Relaxed structures: MnPt on amorphous Al2O3

The learned potential PET-MAD made the oxide and the electrode by melting and quenching. DFT then relaxed the atoms toward forces of 0.1 eV/Å.

A periodic stack of oxide and electrode (Al58Mn45O87Pt45), relaxed in r2SCAN:
235
Lattice="10.5 0 0 0 10.5 0 0 0 26.6652" pbc="T T T"
O 7.884 8.35 0.098
Al 10.271 3.246 0.474
O 2.177 5.85 0.597
O 7.267 5.667 0.716
Al 0.542 6.272 0.735
O 4.536 1.581 1.238
O 9.431 1.799 1.235
O 1.547 3.115 1.154
O 4.405 4.482 1.18
O 6.843 3.092 1.283
O 10.166 4.858 1.397
O 2.796 9.412 1.399
O 6.981 0.131 1.476
Al 5.189 10.319 1.508
Al 10.282 0.251 1.585
Al 7.743 1.666 1.753
Al 7.565 8.948 1.805
Al 5.189 3.057 1.937
Al 3.077 5.369 1.988
O 0.524 7.603 1.961
O 5.781 8.54 1.974
O 1.219 0.903 2.271
Al 7.249 5.88 2.493
Al 2.107 8.201 2.455
O 9.264 9.574 2.454
O 3.348 7.008 2.711
O 8.083 7.434 2.718
Al 1.617 2.693 2.897
Al 2.737 0.216 2.968
Al 9.849 4.69 3.126
Al 4.977 7.548 3.199
Al 9.724 7.913 3.24
O 4.508 10.447 3.209
O 8.124 4.556 3.268
O 2.412 4.403 3.361
O 5.733 5.977 3.362
O 7.766 1.828 3.473
O 5.593 3.337 3.629
O 0.076 3.205 3.716
O 1.892 9.338 3.816
O 10.091 6.2 3.914
O 2.634 1.707 3.992
Al 7.338 3.377 4.361
Al 5.037 4.599 4.792
O 4.936 8.37 4.771
Al 5.283 10.146 4.807
Al 8.256 0.887 4.887
O 10.05 0.67 4.961
O 10.246 8.395 4.989
O 6.973 10.307 5.092
Al 2.473 4.662 5.22
Al 0.771 9.862 5.153
Al 10.316 2.425 5.335
O 3.85 5.896 5.281
O 8.552 2.627 5.6
O 3.794 3.497 5.601
O 6.624 4.549 5.592
Al 10.216 6.699 5.598
Al 3.009 1.87 5.752
O 1.24 5.8 5.897
O 4.276 0.506 5.988
O 1.364 3.012 6.012
Al 4.409 7.345 6.113
O 1.833 0.16 6.294
O 8.781 6.26 6.53
Al 7.141 5.582 6.942
O 5.815 6.808 7.037
O 3.408 8.359 7.139
Al 3.257 10.144 7.252
Mn 1.055 5.524 7.696
Mn 1.183 3.55 7.908
Pt 7.7 2.99 8.205
Mn 9.687 6.121 8.235
Pt 10.277 1.588 8.608
Pt 7.888 0.369 8.662
Pt 3.296 2.168 8.66
Pt 5.157 4.093 8.736
Mn 5.357 7.053 8.87
Mn 5.744 1.699 9.144
Mn 3.598 7.774 9.084
Pt 10.429 9.582 9.244
Pt 2.728 4.924 9.437
Pt 7.367 5.481 9.402
Pt 1.083 7.255 9.442
Pt 9.832 4.113 9.56
Pt 4.07 10.283 9.592
Pt 6.484 8.968 9.834
Mn 1.715 0.665 9.872
Mn 1.345 2.867 10.141
Pt 8.928 7.498 10.21
Mn 8.654 1.911 10.483
Mn 6.789 3.209 10.48
Mn 4.763 5.855 10.604
Mn 6.708 0.826 10.873
Mn 2.272 9.117 10.925
Mn 8.601 9.94 10.904
Mn 2.768 6.829 11.249
Mn 4.458 8.312 11.239
Pt 0.716 5.028 11.666
Pt 6.758 7.001 11.66
Pt 8.541 4.961 11.849
Pt 2.437 1.809 12.038
Pt 5.081 2.298 12.028
Pt 0.384 7.733 12.041
Pt 0.372 10.407 12.017
Pt 3.318 4.329 12.126
Mn 6.012 4.646 12.112
Pt 10.248 2.567 12.293
Mn 8.501 0.741 12.638
Mn 7.633 2.665 12.594
Pt 6.675 9.47 12.68
Pt 4.215 10.417 12.653
Pt 4.555 6.513 13.241
Pt 2.609 8.559 13.431
Pt 8.622 7.832 13.464
Pt 1.908 6.07 13.841
Mn 10.019 5.759 13.859
Mn 7.054 5.929 13.906
Mn 6.212 1.052 14.007
Mn 1.474 3.51 14.089
Mn 8.384 4.175 14.185
Pt 1.442 0.821 14.3
Pt 5.818 3.578 14.409
Mn 3.534 2.301 14.48
Mn 5.031 8.624 14.541
Mn 3.595 4.53 14.709
Pt 0.206 8.893 14.685
Mn 9.92 2.176 14.766
Pt 8.457 10.395 14.895
Mn 6.879 8.476 15.228
Mn 7.787 2.288 15.257
Mn 10.156 4.265 15.62
Mn 5.498 0.477 15.669
Pt 3.221 10.005 15.704
Pt 5.409 6.395 15.821
Pt 8.653 6.418 15.871
Mn 2.979 7.385 15.857
Mn 0.625 6.579 15.964
Mn 1.975 4.803 16.135
Mn 1.242 2.537 16.241
Mn 10.468 0.386 16.357
Mn 3.799 2.073 16.401
Mn 7.136 4.41 16.547
Mn 9.23 8.716 16.86
Mn 5.02 8.642 16.961
Pt 4.529 4.313 17.076
Pt 1.249 8.79 17.232
Pt 6.307 2.215 17.289
Pt 9.233 2.415 17.25
Pt 7.176 10.174 17.351
Pt 7.112 7.503 17.704
Pt 2.073 0.875 17.904
Mn 2.341 3.519 17.907
Pt 10.462 4.764 17.983
Mn 7.983 5.194 18.032
Pt 2.146 6.353 18.112
Mn 9.789 7.387 18.147
Mn 3.52 8.586 18.116
Pt 4.674 0.31 18.27
O 2.802 3.464 19.694
O 3.997 8.085 19.789
O 7.496 4.814 19.865
Al 9.19 3.988 20.084
O 9.705 7.767 20.138
Al 5.5 9.077 20.119
Al 1.873 2.026 20.197
O 7.196 9.829 20.254
Al 2.784 5.079 20.394
O 6.489 7.396 20.391
O 8.527 2.321 20.519
Al 8.053 8.271 20.506
O 0.39 3.093 20.61
Al 6.179 5.662 20.721
O 1.952 6.702 20.651
O 0.829 0.659 20.883
O 4.463 5.302 20.926
Al 7.457 0.961 20.956
Al 0.255 6.809 21.221
O 9.93 5.231 21.305
Al 9.978 1.671 21.432
Al 3.329 7.933 21.427
O 2.994 1.542 21.717
O 6.008 1.377 21.752
O 4.811 9.276 21.78
O 8.883 0.35 21.975
O 2.199 4.54 22.105
O 2.125 9 22.149
Al 1.896 0.237 22.192
Al 0.487 4.121 22.301
O 8.064 8.183 22.339
Al 4.546 1.88 22.498
O 6.601 5.576 22.545
Al 3.718 5.075 22.845
O 3.708 6.907 22.807
O 10.455 2.533 22.928
O 4.824 3.574 22.996
O 0.368 7.186 23.033
Al 8.636 9.653 23.201
Al 6.955 7.16 23.266
Al 5.471 9.814 23.332
O 7.794 2.987 23.636
Al 6.43 4.083 23.572
Al 1.261 8.649 23.705
O 7.12 10.295 23.846
O 1.11 10.489 23.767
O 10.209 4.752 23.928
O 4.557 0.759 23.955
O 5.646 8.121 24.016
Al 9.794 6.397 24.312
Al 9.574 3.087 24.402
O 9.733 8.924 24.363
Al 7.532 1.4 24.482
O 3.56 5.407 24.616
Al 4.063 7.192 24.595
O 7.96 6.658 24.66
O 9.229 1.193 24.803
O 2.647 8.425 25.006
Al 0.406 0.713 25.246
O 6.126 4.476 25.292
O 0.617 2.583 25.599
O 6.472 1.849 25.728
O 3.793 2.941 25.743
Al 4.805 1.379 25.782
O 2.167 0.691 26.024
O 8.914 3.696 26.032
Al 4.442 4.774 25.992
O 10.295 6.991 25.971
O 5.083 6.72 26.069
Al 9.484 8.613 26.062
Al 6.856 6.938 26.181
Al 2.995 9.659 26.313
Al 2.257 2.423 26.364
O 4.69 10.134 26.387
Al 7.29 4.027 26.54
O 10.414 10.009 26.632

A periodic stack of oxide and electrode (Al58Mn45O87Pt45), relaxed in r2SCAN:
235
Lattice="10.5 0 0 0 10.5 0 0 0 27.518" pbc="T T T"
Al 3.289 6.237 0.134
O 6.658 3.651 0.253
O 9.427 4.843 0.258
Al 0.747 0.834 0.437
Al 6.256 1.947 0.42
O 4.476 1.631 0.51
O 3.936 4.492 0.508
O 6.688 6.13 0.468
Al 3.979 10.397 0.674
Al 3.279 2.909 0.806
O 2.14 10.173 0.772
O 1.54 6.322 0.937
Al 6.111 7.804 1.041
Al 1.537 8.245 1.004
Al 7.79 4.859 1.076
O 10.199 8.484 1.235
Al 0.072 5.534 1.437
O 4.429 7.098 1.394
O 5.366 9.656 1.523
O 0.149 1.469 1.982
O 6.742 1.501 2.057
O 9.235 6.38 2.289
O 2.815 2.739 2.501
O 7.056 7.968 2.543
O 0.686 4.404 2.623
O 8.574 10.034 2.614
Al 6.757 10.24 2.587
O 2.267 8.249 2.7
Al 8.928 8.223 2.661
O 7.85 4.258 2.751
Al 1.073 2.71 2.933
Al 3.693 7.099 3.012
Al 6.945 2.789 3.306
Al 9.706 0.78 3.447
O 3.11 5.507 3.423
Al 3.684 3.815 3.743
O 5.347 3.307 3.821
Al 8.564 5.674 3.832
O 8.256 1.783 4.184
Al 1.311 5.271 4.202
Al 1.435 8.71 4.198
O 6.328 9.806 4.223
O 0.483 1.917 4.377
O 4.694 7.638 4.429
O 8.767 7.643 4.375
Al 6.606 7.863 4.379
O 0.064 9.86 4.361
O 10.006 5.103 4.733
O 6.937 5.99 4.678
O 2.192 3.792 4.842
O 1.348 7.023 4.857
O 2.552 9.418 5.331
Al 1.514 2.41 5.831
Al 3.851 8.309 5.863
Al 8.095 1.945 5.97
Al 6.267 10.133 5.954
O 3.536 1.905 6.135
O 8.143 3.694 6.166
Al 8.707 7.71 6.19
O 7.127 8.528 6.159
Al 0.007 10.196 6.199
O 6.401 1.411 6.254
Al 6.998 5.101 6.255
Al 9.735 4.668 6.46
O 4.668 9.729 6.499
O 1.331 0.763 6.649
O 10.323 8.43 6.628
Al 3.088 0.241 6.672
O 9.043 0.605 6.696
Al 1.183 7.171 6.694
O 0.324 3.25 6.846
O 5.476 4.352 6.777
O 8.457 6.068 6.793
Al 5.042 2.554 6.958
O 2.896 7.453 7.08
O 0.601 5.632 7.166
Mn 1.107 4.229 8.409
Mn 5.05 4.872 8.646
Mn 9.238 0.615 8.715
Pt 6.467 7.267 8.959
Mn 3.003 7.699 9.019
Mn 0.98 1.594 9.069
Pt 3.239 2.703 9.104
Pt 3.291 10.213 9.104
Pt 8.463 3.355 9.189
Pt 5.928 2.438 9.342
Mn 2.792 5.189 9.599
Pt 0.631 9.652 9.574
Pt 6.046 10.054 9.583
Mn 0.048 4.585 9.901
Mn 6.628 4.98 9.927
Mn 4.28 6.834 10.076
Pt 0.893 6.961 10.14
Pt 8.539 9.099 10.139
Mn 8.025 1.107 10.156
Pt 8.736 6.415 10.253
Mn 10.385 2.319 10.425
Mn 4.39 1.067 10.927
Mn 2.042 0.914 10.995
Pt 4.556 4.24 11.099
Mn 6.386 8.114 11.247
Pt 1.862 3.573 11.335
Pt 2.533 8.711 11.322
Pt 8.295 4.127 11.733
Mn 2.683 6.02 11.681
Mn 4.715 9.86 11.894
Mn 6.428 5.883 12.088
Mn 7.088 10.239 12.077
Pt 6.213 2.244 12.169
Pt 0.42 10.001 12.286
Pt 8.962 1.513 12.44
Pt 0.256 5.527 12.369
Mn 9.436 7.702 12.402
Pt 4.428 7.424 12.707
Pt 3.506 2.172 12.978
Mn 0.954 1.86 13.067
Mn 7.28 8.015 13.058
Mn 8.447 6.099 13.364
Pt 4.57 4.606 13.709
Mn 5.202 0.401 13.792
Mn 1.864 3.987 13.85
Pt 3.036 9.654 13.854
Pt 9.841 3.587 13.987
Pt 8.881 9.702 13.979
Mn 7.138 1.142 14.193
Pt 7.172 3.805 14.159
Pt 2.633 6.444 14.446
Pt 0.607 8.226 14.363
Mn 0.88 0.507 14.568
Pt 5.993 6.695 14.683
Mn 5.211 2.392 15.04
Pt 6.53 9.221 15.181
Mn 2.92 1.378 15.337
Pt 0.283 5.674 15.443
Mn 1.1 2.644 15.512
Pt 9.194 1.467 15.554
Mn 4.147 8.26 15.675
Pt 3.235 4.054 15.94
Pt 8.142 5.571 15.911
Mn 9.187 8.014 15.987
Mn 5.711 4.667 16.113
Mn 4.556 0.118 16.279
Pt 1.993 9.644 16.44
Mn 6.709 0.947 16.487
Mn 9.666 3.675 16.611
Mn 7.318 3.103 16.697
Mn 8.838 9.769 16.742
Mn 1.813 7.178 16.758
Mn 3.573 6.409 17.016
Mn 5.787 7.404 17.094
Mn 4.901 2.599 17.24
Pt 0.197 0.868 17.733
Pt 1.377 3.536 17.843
Pt 2.884 1.199 17.938
Mn 5.916 5.482 17.852
Pt 0.124 8.56 18.015
Pt 6.777 9.4 18.041
Pt 8.194 7.112 18.127
Pt 4.092 8.947 18.082
Pt 0.185 5.917 18.347
Mn 5.38 0.896 18.373
Mn 8.634 4.435 18.409
Pt 8.1 1.24 18.498
Pt 3.769 4.331 18.665
Mn 9.829 3.131 19.021
Pt 6.449 3.327 19.054
Al 10.486 0.656 20.149
O 3.822 8.481 20.219
O 0.196 2.43 20.587
O 6.866 6.876 20.553
O 0.852 9.578 20.562
O 2.378 5.011 20.663
Al 5.202 7.617 20.939
Al 0.952 6.069 20.959
Al 6.372 5.092 21.114
Al 2.408 8.999 21.137
O 6.246 3.318 21.158
O 9.938 7.152 21.348
O 9.361 0.197 21.426
O 4.812 5.886 21.433
Al 8.217 6.937 21.721
Al 9.93 9.009 21.762
O 2.004 7.406 21.854
Al 3.531 4.679 21.982
Al 0.874 3.043 22.095
O 5.506 8.889 22.17
O 7.13 0.742 22.327
O 2.611 3.092 22.416
O 0.414 4.772 22.457
O 7.541 5.477 22.515
O 8.254 8.498 22.512
O 2.744 10.124 22.528
Al 6.194 2.241 22.616
Al 8.823 1.237 22.934
Al 7.005 9.623 22.985
O 0.164 1.714 23.126
O 4.91 3.713 23.188
O 4.787 1.151 23.286
O 0.256 9.338 23.28
Al 4.429 9.823 23.293
O 7.75 2.833 23.461
Al 2.553 7.157 23.498
O 3.29 5.597 23.572
Al 1.342 0.261 23.675
Al 3.642 2.411 23.708
Al 7.6 4.498 24.021
Al 0.285 5.313 24.119
O 3.577 8.402 24.252
O 8.647 0.281 24.447
O 1.005 6.911 24.373
O 6.028 9.594 24.475
O 2.282 1.514 24.572
Al 4.499 4.85 24.673
O 9.127 5.049 24.785
Al 0.243 8.493 24.819
O 6.269 4.755 25.226
O 3.621 3.409 25.32
O 1.495 9.694 25.331
O 0.886 4.211 25.454
Al 1.999 2.845 25.688
Al 3.028 8.976 25.826
Al 8.666 1.025 25.994
O 9.594 8.045 25.97
Al 9.733 4.136 26.19
O 4.342 5.989 26.175
Al 6.205 9.829 26.173
O 9.306 2.54 26.309
O 4.428 9.812 26.565
O 6.946 0.9 26.675
Al 5.649 5.002 26.991
O 2.601 7.88 27.095
O 9.764 0.115 27.155
O 7.225 8.793 27.33
Al 9.121 8.934 27.322
O 1.804 2.289 27.384

A periodic stack of oxide and electrode (Al58Mn45O87Pt45), relaxed in r2SCAN:
235
Lattice="10.5 0 0 0 10.5 0 0 0 27.7296" pbc="T T T"
O 4.303 5.406 0.032
O 4.937 2.425 0.14
O 10.474 7.42 0.187
O 6.274 10.472 0.225
O 7.156 4.054 0.306
Al 6.121 8.761 0.309
Al 5.451 4.112 0.518
O 0.685 1.72 0.686
O 7.832 8.24 0.711
Al 0.896 3.489 0.916
Al 2.79 5.342 1.002
Al 6.041 1.361 1.167
O 0.776 9.607 1.2
O 4.718 8.456 1.273
Al 8.232 3.601 1.592
O 2.526 3.705 1.725
O 7.698 1.843 1.88
O 9.979 3.983 1.859
O 1.978 6.632 1.899
Al 0.612 7.896 1.923
Al 1.076 0.603 2.075
O 5.137 4.113 2.301
Al 8.009 7.862 2.444
O 9.557 7.049 2.646
O 5.031 1.458 2.652
Al 3.723 2.832 2.735
O 6.491 7.007 2.726
O 2.605 1.017 2.816
O 7.897 4.747 2.885
Al 4.912 7.839 2.855
Al 8.399 0.704 3.07
O 10.188 0.718 3.158
Al 6.227 5.276 3.172
O 7.88 9.475 3.263
Al 9.597 5.325 3.415
O 4.077 6.423 3.47
Al 4.05 0.296 3.58
Al 2.264 6.615 3.696
O 1.308 8.226 3.713
O 4.658 9.182 4.012
O 0.771 5.553 4.098
O 3.214 3.223 4.419
O 8.305 1.268 4.74
O 6.12 5.266 4.885
Al 10.219 0.81 4.971
Al 7.985 9.096 5.105
O 4.152 0.868 5.237
O 9.015 4.893 5.228
O 7.984 7.406 5.197
O 0.236 2.463 5.253
Al 0.68 8.833 5.292
O 2.72 6.301 5.445
O 9.611 9.667 5.411
Al 4.483 5.962 5.499
O 1.38 10.475 5.517
Al 1.825 3.14 5.585
Al 4.3 2.63 5.827
Al 7.546 5.857 5.824
Al 1.062 6.003 5.859
Al 5.1 9.096 5.877
O 6.702 10.034 5.961
O 5.237 7.403 6.13
Al 9.706 3.614 6.243
Al 7.346 1.304 6.267
Al 2.812 0.42 6.443
O 5.983 2.434 6.445
O 4.387 4.376 6.449
O 0.569 7.545 6.443
O 0.944 4.388 6.503
O 2.741 2.174 6.756
O 8.641 2.402 6.99
O 3.724 9.514 6.956
Al 5.842 4.019 7.423
O 7.201 5.112 7.406
Pt 0.265 4.707 8.564
Pt 1.095 7.465 8.693
Mn 3.576 8.705 8.704
Mn 9.025 2.629 8.854
Pt 5.453 1.17 9.205
Pt 4.912 6.538 9.34
Mn 9.514 9.077 9.303
Pt 8.018 0.455 9.358
Pt 1.328 10.056 9.425
Pt 9.064 6.68 9.465
Pt 2.871 1.705 9.626
Pt 4.933 3.805 9.633
Pt 6.268 8.973 9.567
Mn 10.315 1.56 9.715
Mn 7.142 5.108 9.69
Mn 2.667 5.374 9.809
Mn 3.896 9.862 10.047
Mn 9.264 4.268 10.417
Mn 2.663 7.134 10.595
Pt 7.273 2.684 10.842
Pt 1.191 3.347 10.787
Mn 0.546 5.903 10.756
Mn 7.078 7.034 10.879
Mn 0.325 8.205 10.961
Mn 8.607 9.073 11.131
Mn 6.347 0.295 11.39
Mn 4.731 1.928 11.511
Mn 5.613 5.368 11.544
Pt 4.815 8.024 11.701
Mn 9.627 2.297 11.801
Pt 3.43 4.151 11.824
Pt 0.242 0.094 11.927
Mn 7.699 4.866 12.047
Mn 2.607 1.228 12.088
Pt 2.452 9.24 12.249
Mn 8.315 0.604 12.496
Pt 9.144 6.882 12.473
Mn 4.546 0.068 12.755
Pt 10.231 4.474 12.83
Pt 1.441 6.833 12.913
Mn 6.656 6.641 13.165
Pt 6.762 9.117 13.189
Mn 6.409 1.742 13.399
Mn 8.199 2.86 13.485
Pt 3.987 6.171 13.502
Pt 9.447 9.166 13.746
Pt 0.735 2.01 13.817
Pt 3.998 2.476 13.878
Pt 6.032 4.284 13.91
Pt 2.094 4.399 14.092
Mn 4.096 8.557 14.203
Mn 8.33 5.318 14.431
Mn 1.336 8.864 14.576
Pt 2.83 0.37 14.886
Pt 8.454 0.737 15.137
Pt 5.645 0.066 15.204
Pt 10.374 6.721 15.173
Mn 0.022 3.957 15.431
Mn 2.417 7.269 15.412
Pt 5.588 6.665 15.562
Pt 7.645 8.432 15.581
Mn 4.067 4.393 15.711
Mn 5.641 2.568 15.821
Mn 0.448 0.791 15.938
Pt 8.125 3.296 16.062
Mn 7.956 6.033 16.122
Mn 2.185 2.942 16.151
Mn 10.15 9.268 16.185
Mn 4.194 8.765 16.293
Mn 1.572 5.217 16.383
Mn 1.901 9.518 16.707
Mn 6.054 4.498 16.791
Mn 0.023 2.675 17.244
Mn 7.314 10.205 17.26
Mn 4.401 0.429 17.385
Pt 3.704 6.287 17.452
Pt 1.042 7.33 17.634
Mn 9.027 0.757 17.684
Pt 9.763 5.201 17.676
Pt 4.129 2.959 17.784
Pt 6.068 8.105 17.945
Pt 2.036 1.199 17.987
Pt 8.818 7.836 17.987
Pt 6.677 2.063 18.092
Mn 8.976 2.856 18.516
Pt 1.786 4.016 18.45
Pt 7.157 5.584 18.605
Pt 3.274 8.79 18.595
Pt 0.245 9.79 18.571
Mn 5.523 10.367 18.753
O 9.021 3.035 20.435
Al 7.602 4.105 20.499
O 3.483 7.9 20.628
O 2.032 5.073 20.718
O 5.373 10.498 20.701
Al 2.267 6.737 21.063
O 0.655 7.582 21.14
O 1.041 2.414 21.391
Al 4.188 9.331 21.375
O 10.387 0.062 21.544
O 6.379 3.016 21.515
O 2.642 10.258 21.509
Al 6.4 1.137 21.592
Al 9.784 1.879 21.594
O 8.033 5.583 21.566
Al 1.101 9.298 21.596
Al 9.401 6.908 21.658
O 8.097 0.874 21.782
O 3.475 2.787 21.859
Al 1.953 3.836 21.883
O 8.508 8.327 21.962
Al 2.315 1.373 22.083
Al 4.933 3.656 22.302
O 5.204 5.405 22.412
Al 8.903 9.926 22.359
O 2.652 6.718 22.875
Al 6.94 5.675 22.986
O 4.65 8.717 22.991
O 5.705 0.767 23.205
O 10.119 6.304 23.17
O 9.789 2.535 23.299
Al 4.427 6.869 23.438
O 1.058 8.924 23.37
O 1.694 1.166 23.718
O 1.956 3.944 23.706
Al 1.124 7.18 23.694
O 6.275 6.963 23.968
O 4.962 3.368 24.098
O 9.341 10.224 24.063
O 7.937 4.794 24.179
Al 5.119 9.819 24.432
Al 0.794 2.672 24.545
Al 8.691 3.204 24.499
Al 0.636 10.365 24.466
Al 5.827 1.89 24.554
Al 3.41 4.128 24.811
Al 9.579 5.732 24.82
O 3.98 5.853 25.008
O 7.573 1.874 25.066
O 6.87 9.493 25.072
O 10.052 4.019 25.318
O 0.719 6.514 25.291
Al 6.998 7.721 25.337
Al 8.268 0.134 25.403
O 4.79 0.859 25.492
O 4.085 8.741 25.495
O 0.242 1.351 25.68
O 8.639 7.195 25.759
O 2.904 2.987 26.007
O 1.123 9.463 25.952
Al 4.282 6.832 26.506
Al 2.753 9.181 26.558
Al 3.75 1.623 26.719
O 5.942 7.475 26.739
O 9.203 10.015 26.811
Al 1.133 6.553 26.96
Al 0.586 0.319 27.143
O 2.68 7.426 27.093
Al 9.125 8.267 27.21
O 2.731 0.308 27.278
O 1.394 4.942 27.641

A periodic stack of oxide and electrode (Al58Mn45O87Pt45), relaxed in r2SCAN:
235
Lattice="10.5 0 0 0 10.5 0 0 0 27.924" pbc="T T T"
Al 3.27 1.472 0.144
O 4.159 3.006 0.147
O 7.522 9.754 0.078
Al 8.882 5.438 0.297
O 5.25 7.721 0.29
Al 1.623 5.812 0.425
O 4.657 0.173 0.465
O 8.277 3.759 0.597
Al 4.035 9.028 0.602
Al 5.776 3.426 0.684
Al 9.375 9.809 0.675
O 7.798 6.62 0.798
Al 6.35 0.239 0.931
O 6.694 1.941 0.938
O 10.485 5.275 0.949
O 0.728 9.81 0.912
O 9.361 1.028 1.004
O 1.887 7.393 1.24
Al 6.235 6.665 1.427
Al 0.772 1.098 1.464
O 5.388 5.024 1.549
Al 8.431 2.347 1.737
O 2.633 1.535 1.965
O 2.159 4.793 2.007
O 9.09 8.915 2.169
O 3.641 9.163 2.343
O 10.485 2.673 2.396
Al 0.463 4.39 2.453
Al 3.825 4.998 2.497
O 6.412 9.98 2.575
Al 2.559 7.82 2.782
O 6.542 7.376 3.073
O 3.851 6.628 3.176
Al 7.656 8.815 3.211
O 0.466 0.353 3.265
O 7.657 2.436 3.285
Al 10.338 9.232 3.431
Al 3.289 2.216 3.459
Al 4.834 9.96 3.499
O 4.195 3.799 3.729
O 4.728 1.206 3.845
O 10.168 4.748 3.913
O 1.194 8.108 3.863
Al 0.285 1.908 4.058
Al 5.176 7.203 4.248
Al 6.459 1.82 4.379
O 1.857 2.708 4.449
O 8.912 8.895 4.537
O 4.806 8.781 4.739
O 7.09 0.447 5.198
O 5.599 5.869 5.305
Al 4.855 4.208 5.441
O 2.077 5.859 5.409
O 9.93 1.528 5.51
Al 9.681 4.981 5.542
Al 1.094 7.268 5.498
O 6.135 3.025 5.677
Al 1.97 4.137 5.713
O 9.938 6.687 5.786
Al 8.442 0.757 6.168
Al 9.172 8.254 6.197
O 8.113 4.764 6.306
O 3.509 3.704 6.41
O 0.346 3.905 6.429
O 0.63 8.721 6.445
Al 6.898 6.044 6.597
O 7.555 7.644 6.77
O 8.981 9.856 7.135
Al 10.255 2.394 7.201
Al 7.115 3.408 7.193
O 8.424 2.196 7.272
O 6.036 4.896 7.618
O 0.799 1.026 7.728
Al 0.269 9.83 7.817
Pt 4.003 2.177 8.061
Mn 7.526 8.816 8.38
Pt 6.015 0.238 8.68
Pt 10.108 7.774 9.089
Pt 3.507 10.307 9.22
Mn 5.402 4.923 9.349
Mn 1.734 1.566 9.413
Pt 0.242 3.598 9.441
Pt 5.338 8.23 9.649
Pt 6.23 2.677 9.7
Pt 2.837 3.969 9.686
Pt 8.816 5.503 9.913
Mn 7.886 7.906 9.995
Pt 2.076 8.349 10.039
Pt 8.718 2.232 10.331
Pt 1.028 5.88 10.331
Pt 0.056 10.294 10.458
Mn 3.885 1.893 10.562
Mn 6.385 5.974 10.556
Pt 3.769 6.295 10.721
Pt 7.708 10.306 10.757
Mn 5.283 0.135 11.11
Mn 2.313 0.561 11.382
Mn 0.683 2.148 11.399
Mn 7.433 4.07 11.547
Mn 10.406 7.842 11.525
Pt 4.784 3.993 11.788
Mn 9.634 3.948 12.052
Mn 2.127 4.479 12.12
Pt 3.983 8.78 12.099
Mn 8.595 6.303 12.211
Pt 6.597 8.036 12.212
Mn 9.246 0.972 12.405
Mn 2.089 7.019 12.372
Mn 8.976 8.936 12.432
Mn 1.469 9.222 12.376
Mn 4.971 1.57 12.536
Mn 2.753 2.467 12.686
Mn 0.173 5.72 12.824
Mn 6.483 5.534 12.977
Pt 6.804 0.107 13.404
Mn 4.438 6.554 13.366
Pt 0.957 0.869 13.576
Pt 6.599 2.962 13.686
Mn 9.098 2.258 13.789
Pt 3.558 0.163 13.907
Pt 0.704 3.623 14.115
Pt 0.264 7.877 14.153
Pt 3.945 4.234 14.277
Pt 8.572 4.836 14.296
Mn 2.166 5.981 14.269
Mn 2.809 8.287 14.366
Mn 5.219 8.32 14.393
Pt 7.978 7.592 14.453
Pt 9.277 10.034 14.817
Pt 6.103 5.838 15.401
Pt 2.596 2.135 15.529
Pt 5.203 1.397 15.645
Mn 0.166 5.726 15.551
Mn 3.915 6.951 15.83
Pt 7.787 1.723 15.854
Pt 1.678 9.92 15.898
Pt 10.457 1.679 16.048
Pt 6.761 9.575 16.021
Mn 4.152 9.397 16.082
Mn 1.672 7.395 16.375
Mn 9.773 7.767 16.402
Mn 4.848 3.764 16.481
Mn 9.613 4.019 16.524
Pt 2.391 4.769 16.52
Mn 8.313 6.161 16.591
Mn 7.37 4.117 16.852
Mn 9.561 10.346 17.546
Mn 0.34 5.882 17.681
Mn 3.44 2.308 17.804
Mn 4.97 5.254 17.784
Pt 5.369 7.873 17.814
Mn 2.992 9.013 17.895
Mn 6.943 0.625 17.993
Pt 0.921 3.162 18.1
Pt 8.04 8.221 18.144
Pt 1.368 0.476 18.346
Pt 4.57 0.258 18.369
Pt 8.687 2.598 18.375
Mn 7.14 5.797 18.352
Pt 2.951 6.666 18.38
Pt 0.513 8.392 18.391
Pt 5.912 2.865 18.567
Mn 3.392 3.885 18.828
Mn 8.355 10.49 19.169
O 8.117 5.607 19.885
Al 9.282 4.221 20.248
Al 9.046 7.129 20.288
O 3.057 3.832 20.678
O 10.442 5.622 20.667
O 10.027 8.518 20.85
O 8.499 0.384 21.041
O 10.306 2.86 21.026
Al 1.593 2.762 21.213
O 1.885 1.069 21.288
O 5.758 5.665 21.474
Al 8.903 1.995 21.645
O 7.97 3.539 21.599
O 7.812 7.795 21.635
Al 4.204 4.809 21.667
Al 1.37 5.598 21.777
O 3.121 6.187 22.117
Al 8.504 9.408 22.099
Al 0.599 8.523 22.191
O 2.264 9.044 22.249
Al 6.74 4.457 22.401
Al 6.429 7.041 22.386
Al 2.693 0.357 22.615
O 1.507 3.999 22.6
O 5.183 3.636 22.792
O 0.743 6.868 22.844
Al 3.354 7.812 23.044
O 5.158 8.086 23
O 9.971 9.418 23.213
O 7.199 9.956 23.275
O 8.978 1.775 23.402
O 3.018 1.99 23.423
O 7.167 5.817 23.581
O 3.818 10.136 23.794
Al 4.637 2.402 24.049
Al 5.548 9.729 23.96
Al 2.169 3.529 24.243
O 9.589 4.772 24.232
Al 7.737 0.907 24.444
O 5.947 1.257 24.416
Al 0.303 6.067 24.368
Al 9.652 3.019 24.531
O 1.8 5.255 24.818
O 2.828 7.857 24.759
O 9.65 7.344 24.885
O 0.816 2.541 25.037
Al 8.257 6.171 25.012
Al 10.055 9.196 24.993
O 3.79 3.516 25.168
O 1.055 10.057 25.442
O 8.531 10.093 25.433
O 8.325 2.456 25.628
O 5.13 9.102 25.649
Al 3.254 9.586 25.556
O 4.545 6.124 25.909
Al 2.687 6.403 25.895
O 7.207 7.451 25.924
Al 1.446 1.186 26.075
O 3.184 0.836 26.237
Al 5.484 7.511 26.357
O 8.551 5.176 26.482
Al 4.289 4.35 26.644
Al 8.043 8.85 26.612
Al 7.769 3.616 26.775
O 1.185 6.891 26.843
O 6.082 4.011 26.933
O 9.752 8.721 27.168
O 2.868 8.897 27.236
O 2.873 5.171 27.326
O 1.407 1.678 27.764
Al 1.163 8.451 27.752
